Relaxed structures from a DFT study of these cases:
- rock-salt MgO with 2 Ba for Mg in 16 formula units; one quasi-random cell, stress-free
- rock-salt BaO; stress-free

They can include metastable forms, forms that only their symmetry keeps from distorting, and reference structures, such as a clean host or a free molecule. Many lattices were held, and may come from another functional. Learned potentials proposed many of the starting structures, and made any amorphous part.

A crystal, started in the rock salt structure (BaMg7O8), relaxed in PBEsol with the lattice free:
{"group": "Fmm2", "cell": {"a": 8.334, "b": 13.305, "c": 12.833}, "sites": [["Ba", "4a", 0, 0, 0.7227], ["Ba", "4a", 0, 0, 0.9873], ["Mg", "4a", 0, 0, 0.2508], ["Mg", "4a", 0, 0, 0.4722], ["Mg", "8c", 0, 0.2416, 0.4893], ["Mg", "8c", 0, 0.2428, 0.2449], ["Mg", "16e", 0.2456, 0.1401, 0.3637], ["Mg", "16e", 0.2478, 0.1406, 0.6156], ["O", "8b", 0.25, 0.25, 0.2459], ["O", "8b", 0.25, 0.25, 0.4943], ["O", "8c", 0, 0.1234, 0.1427], ["O", "8c", 0, 0.1303, 0.3802], ["O", "8c", 0, 0.1551, 0.8705], ["O", "8c", 0, 0.1617, 0.6212], ["O", "8d", 0.2102, 0, 0.5498], ["O", "8d", 0.2303, 0, 0.303]]}

A crystal, started in the rock salt structure (BaMg7O8), relaxed in r2SCAN+rVV10 with the lattice free:
{"group": "Fmm2", "cell": {"a": 8.279, "b": 13.3, "c": 12.821}, "sites": [["Ba", "4a", 0, 0, 0.7222], ["Ba", "4a", 0, 0, 0.9864], ["Mg", "4a", 0, 0, 0.2507], ["Mg", "4a", 0, 0, 0.4704], ["Mg", "8c", 0, 0.2412, 0.4886], ["Mg", "8c", 0, 0.2424, 0.2447], ["Mg", "16e", 0.2455, 0.1408, 0.3633], ["Mg", "16e", 0.2473, 0.1413, 0.6151], ["O", "8b", 0.25, 0.25, 0.2458], ["O", "8b", 0.25, 0.25, 0.4942], ["O", "8c", 0, 0.1229, 0.1437], ["O", "8c", 0, 0.131, 0.3804], ["O", "8c", 0, 0.1562, 0.87], ["O", "8c", 0, 0.1633, 0.621], ["O", "8d", 0.2084, 0, 0.5511], ["O", "8d", 0.2293, 0, 0.306]]}

A crystal, started in the rock salt structure (BaMg7O8), relaxed in LDA with the lattice free:
{"group": "Fmm2", "cell": {"a": 8.242, "b": 13.169, "c": 12.677}, "sites": [["Ba", "4a", 0, 0, 0.7226], ["Ba", "4a", 0, 0, 0.9863], ["Mg", "4a", 0, 0, 0.2506], ["Mg", "4a", 0, 0, 0.4712], ["Mg", "8c", 0, 0.2418, 0.4893], ["Mg", "8c", 0, 0.2424, 0.2452], ["Mg", "16e", 0.2457, 0.1405, 0.3639], ["Mg", "16e", 0.2478, 0.1409, 0.6158], ["O", "8b", 0.25, 0.25, 0.2456], ["O", "8b", 0.25, 0.25, 0.4941], ["O", "8c", 0, 0.1234, 0.1426], ["O", "8c", 0, 0.1307, 0.3798], ["O", "8c", 0, 0.1557, 0.8701], ["O", "8c", 0, 0.1621, 0.6212], ["O", "8d", 0.2098, 0, 0.5502], ["O", "8d", 0.2298, 0, 0.3041]]}
